Relaxed structures from a DFT study of interstitial H near the interface of amorphous Al2O3 on amorphous InGaZn4O7

They can include metastable forms and reference structures, such as a clean host or a free molecule. Learned potentials proposed many of the starting structures, and made any amorphous part.

A periodic cell (Al104Ga22HIn22O310Zn88, charge -1), relaxed in HSE06:
547
Lattice="11 11 0 -11 11 0 0 0 25.5228" pbc="T T T"
Zn 3.557 4.39 0.031
Al -7.387 12.343 0.014
Al 3.618 12.34 0.033
Zn 3.556 15.386 0.064
Zn 0.552 1.341 0.181
O -2.45 7.741 0.156
Zn 0.55 12.329 0.176
O -5.497 14.878 0.15
O 5.516 14.907 0.181
O -2.438 18.759 0.162
Al -0.315 4.584 0.328
Al -0.317 15.582 0.32
Zn 2.22 6.991 0.384
Zn -0.495 7.901 0.428
Zn -5.918 8.602 0.366
Zn 5.081 8.638 0.354
Zn 2.21 17.973 0.388
Zn -0.491 18.902 0.435
Ga -4.366 11.479 0.487
Ga 6.645 11.492 0.484
O -4.008 9.71 0.557
O 7.005 9.724 0.558
In -3.443 5.798 0.669
In -3.438 16.814 0.66
O -7.805 8.837 0.774
O 3.195 8.847 0.763
O 2.994 5.612 1.416
O -5.01 7.169 1.425
O 5.992 7.212 1.394
Zn -2.382 13.26 1.419
Zn 8.602 13.292 1.409
O 2.962 16.602 1.443
O -7.055 12.86 1.67
O 3.961 12.855 1.689
O -0.575 1.548 1.813
O -0.567 12.523 1.8
O -3.244 14.939 2.033
O -3.236 3.982 2.059
O -0.126 4.472 2.108
O 0.881 7.597 2.088
In -3.253 8.43 2.093
In 7.739 8.439 2.103
O -4.152 12.341 2.09
O 6.875 12.352 2.079
O -0.144 15.472 2.096
O 0.858 18.594 2.099
In -5.288 14.185 2.248
In 5.707 14.186 2.305
Zn 4.461 6.526 2.372
Zn 4.444 17.484 2.4
O -2.34 6.574 2.535
O -2.427 17.538 2.511
Zn 1.369 5.69 2.576
Zn -8.627 8.892 2.624
Zn 2.373 8.917 2.619
Zn 1.332 16.685 2.611
Zn -0.244 10.883 2.813
Zn 10.706 10.883 2.774
O -1.461 9.352 2.914
O -1.46 20.329 2.948
O -9.329 10.683 3.015
O 1.708 10.701 2.997
Ga -7.952 11.961 3.028
Ga 3.065 11.978 3.066
Zn 0.33 13.78 3.126
Zn 0.33 2.782 3.151
O -6.109 15.881 3.291
O 4.781 15.828 3.357
Zn -0.497 7.704 3.537
In -2.054 4.821 3.635
O -7.23 7.879 3.639
O 3.806 7.924 3.617
O -4.056 9.544 3.609
O 6.974 9.585 3.632
In -2.083 15.792 3.613
Zn -0.485 18.696 3.573
O 2.177 2.446 3.782
O -6.619 10.984 3.805
Zn -4.718 11.604 3.818
O 2.177 13.466 3.795
O 4.428 11.052 3.86
Zn 6.365 11.65 3.864
O -5.532 13.531 4.348
O 1.985 5.453 4.439
Zn -5.715 8.902 4.441
Zn 5.299 8.955 4.433
O 5.761 13.522 4.35
O 1.801 16.478 4.521
In 3.473 3.839 4.617
Ga -2.367 10.001 4.554
Ga 8.66 9.989 4.602
O -0.865 14.297 4.59
O -0.783 3.395 4.681
Zn -5.261 5.678 4.83
O -0.726 11.126 4.776
O 10.284 11.166 4.759
In 3.264 14.936 4.768
Zn -5.222 16.712 4.827
O 0.929 8.374 4.861
O 0.928 19.414 4.87
O -1.006 6.294 5.005
O -1.095 17.322 4.975
Zn 2.614 7.314 5.071
Zn 2.568 18.299 5.112
Zn -9.966 10.358 5.163
O -3.407 5.044 5.276
Zn 0.961 10.304 5.333
O -3.336 11.433 5.268
O -3.43 15.962 5.274
O 7.709 11.389 5.393
O -4.687 7.347 5.548
O 6.39 7.359 5.546
In 0.408 4.823 5.725
O -2.084 8.605 5.724
Zn -6.732 11.472 5.691
Zn 4.276 11.47 5.742
Zn -1.574 12.602 5.843
O -2.053 19.642 5.818
Ga -2.904 6.867 5.889
Zn 9.424 12.521 5.946
In 0.202 15.762 5.887
Ga -2.835 17.841 5.893
O 4.644 4.65 6.082
O 4.653 15.607 6.097
O 5.101 9.729 6.202
O -5.861 9.773 6.171
O -8.581 11.241 6.187
O 2.422 11.236 6.228
In -4.573 14.206 6.177
In 6.48 14.215 6.183
In -0.278 7.905 6.582
In -0.228 18.985 6.615
O 1.812 3.584 6.685
O 1.894 14.605 6.657
O 3.252 7.731 6.845
O -7.719 7.769 6.846
Zn 6.645 10.793 6.926
Zn -4.334 10.879 6.887
Zn 1.527 1.663 7.034
O -5.672 12.474 7.002
O 5.394 12.454 7.03
Zn 1.532 12.693 7.048
O -2.904 13.306 7.135
H -0.988 15.244 7.14
Zn 5.343 8.108 7.212
Zn -5.67 8.171 7.222
O 8.212 13.459 7.16
O 0.573 6.152 7.422
O 0.72 9.483 7.429
Zn -8.23 9.617 7.447
Zn 2.787 9.589 7.45
O 0.645 17.29 7.442
O 0.761 20.519 7.508
O -0.287 1.481 7.606
O -0.296 12.473 7.552
O -2.251 6.936 7.707
O -2.268 17.897 7.729
Zn 4.708 5.112 7.974
Zn 4.732 16.147 7.965
Zn 2.342 6.785 8.235
O -4.72 15.043 8.19
O 6.295 15.064 8.185
Zn 2.37 17.834 8.255
O -4.215 9.711 8.434
Zn -1.342 13.964 8.364
Ga 1.982 3.838 8.535
O -5.358 6.796 8.528
O 5.614 6.758 8.538
O 6.784 9.657 8.473
Ga 2.024 14.872 8.528
Zn -1.287 2.87 8.552
Zn 0.03 10.859 8.614
Zn -6.763 12.187 8.574
Zn 4.248 12.191 8.58
Zn 0.047 21.857 8.675
Zn -3.659 5.65 8.833
Zn -3.998 13.362 8.824
Zn 7.005 13.376 8.807
Zn -3.662 16.636 8.828
O -7.157 10.306 8.929
O 3.852 10.308 8.923
O -8.437 13.125 8.914
O 2.582 13.144 8.902
Zn -0.697 16.704 8.913
Zn -0.72 5.724 8.968
O 3.134 5.123 9.12
In -2.683 8.541 9.113
In 8.354 8.508 9.119
O 3.183 16.149 9.117
O 0.416 4.016 9.442
O -2.188 4.485 9.353
O -2.2 15.492 9.391
O 0.496 15.083 9.475
O -1.472 10.12 9.688
O 9.511 10.13 9.714
O 2.373 7.752 9.849
O -5.323 12.412 9.942
O 5.694 12.421 9.938
O 2.418 18.731 9.907
Zn 5.723 10.247 10.101
Zn -5.279 10.265 10.09
O -2.413 13.054 10.059
O 8.575 13.053 10.089
O 1.183 10.973 10.226
O -0.513 7.118 10.286
O -9.817 10.973 10.281
O -0.521 18.116 10.266
O -3.436 7.115 10.405
Zn -5.454 7.296 10.397
Zn 5.552 7.29 10.399
O -3.447 18.12 10.423
In -8.134 9.621 10.703
In 2.861 9.629 10.684
Ga -2.407 11.389 10.798
Ga 8.572 11.38 10.834
In -8.844 12.698 10.993
In 2.139 12.708 10.967
Ga -2.564 3.687 11.114
Ga 1.125 7.267 11.072
Ga -2.547 14.679 11.099
Ga 1.109 18.262 11.072
Zn 3.494 5.107 11.232
O -6.207 8.866 11.248
O 4.77 8.851 11.244
Zn 3.487 16.124 11.218
Zn 0.42 4.41 11.402
Zn -0.197 9.966 11.369
O -3.794 10.403 11.361
O 7.172 10.426 11.404
Ga -5.581 13.473 11.409
Ga 5.408 13.482 11.4
O -4.371 14.88 11.382
O 6.619 14.897 11.367
Zn 0.427 15.416 11.409
Zn -0.211 20.965 11.409
O -7.282 14.187 11.524
O 3.712 14.197 11.517
Zn -1.994 6.969 11.72
Zn -1.984 17.948 11.712
O -7.513 11.321 11.837
O 3.474 11.332 11.821
O -1.391 4.939 11.856
O 4.965 6.148 11.946
O -6.034 6.158 11.943
O -1.385 15.936 11.876
O 1.218 8.823 12.042
O 1.732 5.775 12.062
O 1.734 16.785 12.083
O 1.207 19.813 12.054
O 0.739 2.663 12.17
O -1.185 11.418 12.157
O 9.803 11.429 12.18
O 0.739 13.657 12.173
O -1.58 8.653 12.659
O -1.582 19.646 12.659
Zn -4.521 5.305 12.784
Zn -4.508 16.3 12.78
O -2.528 2.642 12.904
O -2.519 13.628 12.903
Zn -6.254 7.863 12.979
Zn 4.741 7.855 12.977
Zn -3.232 9.604 13.021
Zn 7.759 9.58 13.031
Ga -0.803 1.976 13.129
O -5.362 12.632 13.148
O 5.626 12.643 13.143
Ga -0.799 12.958 13.113
Al -6.877 11.544 13.434
Al 4.109 11.547 13.421
O -2.994 6.243 13.621
O -2.997 17.24 13.633
Zn 0.04 8.593 13.688
Zn 0.037 19.581 13.701
Zn -1.327 5.296 13.804
Zn -1.327 16.293 13.816
O 3.021 7.543 13.892
O 3.031 18.546 13.9
Al 2.022 6.08 14.042
Al 2.029 17.082 14.035
O -4.648 8.339 14.108
O 6.342 8.335 14.108
Ga -3.871 13.425 14.12
Ga 7.119 13.424 14.12
Zn -6.684 14.262 14.08
Zn 4.308 14.259 14.073
Zn 1.571 2.703 14.158
O 2.736 4.439 14.246
O 0.241 6.683 14.243
Zn 1.56 13.709 14.156
O 4.229 10.001 14.343
O -7.809 12.672 14.3
O 3.18 12.67 14.295
O -4.809 15.067 14.347
O 6.19 15.071 14.343
O 2.737 15.441 14.253
O 0.25 17.682 14.264
O 0.194 1.264 14.441
O -0.443 3.757 14.404
O -6.764 9.998 14.352
O 0.183 12.261 14.442
O -0.432 14.762 14.415
O -3.772 10.643 14.619
O 7.221 10.639 14.62
O 1.247 9.642 14.847
O 1.251 20.643 14.851
Al -3.428 7.323 14.976
Al -8.133 8.933 14.959
Al 2.864 8.933 14.952
Al -3.438 18.321 14.981
Al -5.197 9.767 15.255
Al 5.793 9.77 15.255
Al -10.625 11.011 15.571
Al 0.373 11.011 15.571
O -3.199 12.892 15.781
O 7.8 12.889 15.776
O -1.964 7.836 15.855
O -1.984 18.844 15.863
O 4.347 5.69 16.021
O 1.834 6.016 16.004
O -1.279 10.43 15.976
O 9.723 10.431 15.972
Al -2.868 11.186 15.995
Al 8.131 11.182 15.991
O 4.356 16.688 16.024
O 1.855 17.02 16.021
Al -0.228 3.791 16.119
Al 0.202 6.718 16.064
Al -0.225 14.791 16.128
Al -5.101 15.779 16.061
Al 5.901 15.778 16.057
Al 0.224 17.709 16.08
Al 2.971 4.436 16.156
O -4.183 6.38 16.233
O -6.406 14.248 16.17
O 4.595 14.243 16.164
Al 2.979 15.431 16.158
O -4.197 17.38 16.237
O 1.501 3.265 16.272
O 1.504 14.265 16.279
O -0.889 5.434 16.598
O -7.817 8.424 16.604
O 3.181 8.422 16.596
O -5.662 11.169 16.563
O 5.332 11.168 16.561
O -0.879 16.437 16.613
O -4.647 8.901 16.705
O 6.34 8.9 16.704
O -3.6 4.163 16.976
Al -1.268 8.969 16.974
O -3.596 15.167 16.979
Al -1.269 19.969 16.973
O 0.333 8.198 17.072
O -10.086 11.549 17.073
O 0.915 11.548 17.072
Al -6.155 12.786 17.118
Al 4.843 12.784 17.117
O 0.333 19.198 17.075
O -1.147 2.891 17.247
O -1.146 13.892 17.255
Al 3.5 6.492 17.408
Al 3.495 17.49 17.404
Al 1.624 2.008 17.54
Al -2.453 5.377 17.54
Al 1.625 13.007 17.544
Al -3.032 13.549 17.528
Al 7.966 13.546 17.523
Al -2.445 16.374 17.549
O -3.263 11.001 17.735
O 7.736 10.998 17.731
Al -4.589 7.457 17.793
Al 6.412 7.456 17.793
Al 1.923 8.656 17.835
Al 1.923 19.655 17.841
O 3.068 4.728 17.942
O -7.71 12.535 17.948
O 3.077 15.722 17.946
Al -4.92 10.245 17.98
Al 6.077 10.243 17.978
O 3.291 12.535 17.951
O -4.827 13.344 18.21
O 6.172 13.341 18.208
O -5.99 6.569 18.439
O 5.012 6.567 18.442
O -3.229 6.599 18.569
O 2.411 7.197 18.627
O -3.228 17.597 18.571
O 2.409 18.193 18.63
O -1.513 9.432 18.674
O -1.513 20.432 18.672
O -8.784 10.037 18.848
O 2.216 10.036 18.846
O 1.093 2.945 18.933
O 1.094 13.942 18.938
Al -0.804 3.079 19.099
O -1.839 4.578 19.095
O -5.017 8.822 19.081
O 5.987 8.82 19.081
O -2.208 12.897 19.085
O 8.793 12.896 19.078
Al -0.803 14.076 19.108
O -1.838 15.576 19.105
Al -2.062 11.137 19.239
Al 8.938 11.137 19.235
O -5.912 11.133 19.328
O 5.088 11.132 19.326
Al -7.672 11.341 19.256
Al 3.329 11.339 19.257
Al 2.508 4.188 19.497
Al 2.511 15.186 19.499
Al -5.263 14.096 19.723
Al 5.737 14.097 19.721
O -4.556 4.691 20.05
O 1.131 5.297 20.071
Al -2.826 5.628 20.148
Al -5.818 5.929 20.074
Al 5.185 5.931 20.077
Al -0.995 8.506 20.067
O -7.058 14.103 20.108
O 3.944 14.102 20.112
O -4.556 15.691 20.054
O 1.133 16.292 20.076
Al -0.996 19.505 20.066
O 0.73 8.412 20.154
Al -2.827 16.628 20.152
O 0.729 19.412 20.153
Al 2.026 6.959 20.334
O -0.328 11.252 20.265
O 10.673 11.253 20.262
Al 2.026 17.956 20.338
Al -9.823 10.146 20.427
Al 1.178 10.147 20.427
O -1.671 6.999 20.461
O -1.671 17.999 20.464
O 3.566 5.572 20.634
Al -5.958 8.635 20.567
Al 5.046 8.637 20.567
O -3.243 10.806 20.557
O 7.758 10.808 20.554
O 3.566 16.57 20.638
O -8.556 11.419 20.792
O 2.445 11.416 20.794
O -0.477 3.031 20.937
Al -4.895 11.339 20.866
Al 6.107 11.341 20.862
O -0.475 14.026 20.945
O -7.685 8.324 20.977
O 3.318 8.324 20.974
O -5.097 13.064 21.146
O 5.909 13.066 21.144
O -5.147 7.149 21.184
O 5.856 7.151 21.188
Al 0.56 4.363 21.42
Al 0.565 15.358 21.426
O -1.48 9.186 21.644
O -1.483 20.188 21.642
Al -0.258 1.43 21.662
O -5.704 9.978 21.656
O 5.299 9.981 21.653
Al -0.256 12.425 21.67
Al -6.743 13.624 21.845
Al 4.266 13.625 21.848
O 2.178 3.762 22.031
O -2.631 5.547 22.016
O 2.182 14.761 22.041
O -2.634 16.548 22.018
O 1.835 6.637 22.135
O 1.836 17.636 22.139
Al -1.974 7.294 22.184
Al -2.594 10.483 22.226
Al 8.409 10.489 22.222
Al -1.972 18.294 22.187
O -10.058 10.077 22.361
O 0.942 10.078 22.363
Al 3.278 5.328 22.502
O -1.766 12.123 22.525
O 9.232 12.131 22.516
Al 3.28 16.325 22.509
Al -8.658 11.318 22.584
Al 2.347 11.319 22.586
Al -8.018 8.055 22.748
Al 2.983 8.057 22.744
O -7.045 12.141 22.767
O 3.96 12.142 22.766
O -6.291 15.074 22.811
O 4.711 15.072 22.82
O 1.062 1.62 22.922
O 1.068 12.619 22.925
O -0.224 4.814 22.957
O -3.372 7.932 22.995
O 7.634 7.927 23.007
O -4.165 11.316 22.982
O 6.837 11.322 22.979
O -0.223 15.82 22.955
Al -5.025 7.205 23.075
Al 5.977 7.209 23.08
O -6.786 6.811 23.155
O 4.214 6.814 23.154
Al -2.057 4.589 23.341
O -0.564 7.488 23.262
Al -2.053 15.585 23.336
O -0.56 18.492 23.26
Al -0.387 9.302 23.367
Al -5.938 10.55 23.379
Al 5.065 10.557 23.375
O -3.449 14.374 23.392
O 7.545 14.381 23.397
Al -0.386 20.304 23.369
O -7.745 9.835 23.475
O 3.258 9.835 23.468
Al -3.106 12.654 23.542
Al 7.894 12.662 23.535
Al 0.822 6.354 23.651
Al 0.82 17.354 23.651
Al 1.638 3.268 23.759
Al 1.652 14.264 23.77
O -2.041 9.936 23.889
O 8.963 9.945 23.885
Al -4.964 15.211 23.995
Al 6.032 15.216 24.011
O 2.269 5.085 24.075
O -5.254 8.851 24.08
O 5.752 8.863 24.074
O 2.275 16.084 24.085
O -4.457 5.873 24.202
O 1.942 7.859 24.212
O -4.463 16.869 24.205
O 1.945 18.857 24.22
Al -3.307 8.876 24.543
Al 7.701 8.885 24.548
O -7.993 13.734 24.745
O 3.023 13.736 24.76
Al -8.882 9.561 24.997
Al 2.116 9.566 24.987
O 0.388 3.165 25.085
O -1.929 4.737 25.12
O 0.295 9.523 25.074
O -5.96 11.401 25.066
O 5.045 11.404 25.068
O 0.392 14.162 25.083
O -1.929 15.742 25.11
O 0.297 20.525 25.077
O -2.997 12.458 25.262
O 8.017 12.468 25.252
O 0.338 6.152 25.414
O 2.172 11.321 25.447
O 0.335 17.153 25.411
O -8.833 11.318 25.468
